Relaxed crystal structures

MgZnSeS (P3m1), relaxed in r2SCAN+rVV10:
{"group": "P3m1", "cell": {"a": 4.001, "c": 6.506}, "sites": [["Mg", "1a", 0, 0, 0], ["Zn", "1b", "1/3", "2/3", 0.4749], ["Se", "1a", 0, 0, 0.6029], ["S", "1b", "1/3", "2/3", 0.1166]]}

CaMgZnAs2 (P3m1), relaxed in r2SCAN+rVV10:
{"group": "P3m1", "cell": {"a": 4.225, "c": 7.022}, "sites": [["Mg", "1a", 0, 0, 0], ["Ca", "1b", "1/3", "2/3", 0.3742], ["Zn", "1c", "2/3", "1/3", 0.7427], ["As", "1a", 0, 0, 0.6261], ["As", "1c", "2/3", "1/3", 0.12]]}
